Relaxed structures: P-3m1 HfSe2(0001) on P63mc ZnS(10-10)

4 cells of HfSe2(0001) on 1 of ZnS(10-10), with [11-20] along [1-210]; the film is strained by +1.1% and −4.5% in the plane and +1.8% along its normal. The learned potential PET-MAD placed the film on the substrate, for up to three pairs of terminations. DFT then relaxed up to 6 Å on each side of the interface, with the rest of the substrate held and the rest of the film rigid, and the same atoms of each slab alone.

The interface (16 Hf, 24 S, 32 Se and 24 Zn atoms), relaxed in r2SCAN+rVV10:
96
Lattice="3.7959 0 0 0 12.425 0 0 0 57.6" pbc="T T F"
S 3.791 0.62 7.19
Zn 3.795 2.664 7.87
S 1.896 9.954 8.321
Zn 1.893 12.233 8.25
S 1.896 3.836 8.415
Zn 1.893 6.008 8.995
Zn 3.795 9.543 9.464
S 3.792 7.029 9.572
S 1.897 0.694 10.567
Zn 1.897 2.979 10.7
S 3.795 3.869 11.71
S 3.795 10.081 11.743
Zn 3.795 12.41 11.719
Zn 0 6.196 11.782
S 1.898 6.989 12.823
Zn 1.898 9.319 12.823
S 0 0.776 13.919
Zn 0 3.107 13.919
S 1.898 3.886 15.015
Zn 1.898 6.209 15.015
S 1.898 10.098 15.015
Zn 1.898 12.422 15.015
S 0 6.989 16.111
Zn 0 9.319 16.111
S 1.898 0.776 17.207
Zn 1.898 3.107 17.207
S 0 3.886 18.302
Zn 0 6.209 18.302
S 0 10.098 18.302
Zn 0 12.422 18.302
S 1.898 6.989 19.398
Zn 1.898 9.319 19.398
S 0 0.776 20.494
Zn 0 3.107 20.494
S 1.898 3.852 21.588
Zn 1.898 6.17 21.57
S 1.898 10.094 21.615
Zn 1.898 12.422 21.562
S 0 6.933 22.639
Zn 0 9.22 22.652
S 1.899 0.81 23.791
Zn 1.899 3.275 23.87
Zn 0.001 12.255 24.461
Zn 0.001 6.018 24.835
S 0.001 10.059 24.923
S 0.001 3.742 25.011
Zn 1.899 9.009 25.697
S 1.899 6.827 25.841
Se 0 0.336 28.266
Se 1.898 3.493 28.357
Se 1.898 9.588 28.364
Se 0.001 6.506 28.503
Hf 0.001 2.446 29.887
Hf 1.898 11.76 29.877
Hf 0 8.587 30.011
Hf 1.899 5.515 30.064
Se 1.898 1.406 31.465
Se 0 10.782 31.471
Se 0.001 4.457 31.608
Se 1.898 7.662 31.615
Se 3.795 0.434 34.633
Se 1.897 3.54 34.633
Se 3.795 6.647 34.633
Se 1.897 9.753 34.633
Hf 0.001 2.535 36.217
Hf 1.899 5.642 36.217
Hf 0.001 8.748 36.217
Hf 1.899 11.854 36.217
Se 1.898 1.528 37.8
Se 0 4.634 37.8
Se 1.898 7.74 37.8
Se 0 10.846 37.8
Se 3.795 0.434 40.933
Se 1.897 3.54 40.933
Se 3.795 6.647 40.933
Se 1.897 9.753 40.933
Hf 0.001 2.535 42.518
Hf 1.899 5.642 42.518
Hf 0.001 8.748 42.518
Hf 1.899 11.854 42.518
Se 1.898 1.528 44.101
Se 0 4.634 44.101
Se 1.898 7.74 44.101
Se 0 10.846 44.101
Se 3.787 0.604 47.237
Se 1.89 3.71 47.237
Se 3.787 6.816 47.237
Se 1.89 9.922 47.237
Hf 3.788 2.703 48.816
Hf 1.89 5.81 48.816
Hf 3.788 8.916 48.816
Hf 1.89 12.022 48.816
Se 1.889 1.706 50.395
Se 3.787 4.812 50.395
Se 1.889 7.918 50.395
Se 3.787 11.024 50.395

The strained slab of P-3m1 HfSe2(0001) alone (16 Hf and 32 Se atoms), relaxed in r2SCAN+rVV10:
48
Lattice="3.7959 0 0 0 12.425 0 0 0 35.84" pbc="T T F"
Se 3.792 0.255 6.9
Se 1.895 3.361 6.901
Se 3.792 6.468 6.901
Se 1.894 9.574 6.9
Hf 3.793 2.358 8.486
Hf 1.894 5.464 8.486
Hf 3.793 8.571 8.485
Hf 1.894 11.677 8.485
Se 1.895 1.355 10.07
Se 3.792 4.461 10.07
Se 1.895 7.568 10.07
Se 3.792 10.675 10.069
Se 3.792 0.41 13.188
Se 1.894 3.516 13.188
Se 3.792 6.622 13.188
Se 1.894 9.729 13.188
Hf 3.793 2.511 14.773
Hf 1.895 5.617 14.773
Hf 3.793 8.723 14.773
Hf 1.895 11.83 14.773
Se 1.895 1.503 16.356
Se 3.792 4.609 16.356
Se 1.895 7.715 16.356
Se 3.792 10.822 16.356
Se 3.792 0.41 19.489
Se 1.894 3.516 19.489
Se 3.792 6.622 19.489
Se 1.894 9.729 19.489
Hf 3.793 2.511 21.073
Hf 1.895 5.617 21.073
Hf 3.793 8.723 21.073
Hf 1.895 11.83 21.073
Se 1.895 1.503 22.656
Se 3.792 4.609 22.656
Se 1.895 7.715 22.656
Se 3.792 10.822 22.656
Se 3.784 0.579 25.792
Se 1.886 3.686 25.792
Se 3.784 6.792 25.792
Se 1.886 9.898 25.792
Hf 3.785 2.679 27.371
Hf 1.887 5.785 27.371
Hf 3.785 8.891 27.371
Hf 1.887 11.998 27.371
Se 1.885 1.681 28.951
Se 3.783 4.787 28.951
Se 1.885 7.894 28.951
Se 3.783 11 28.951
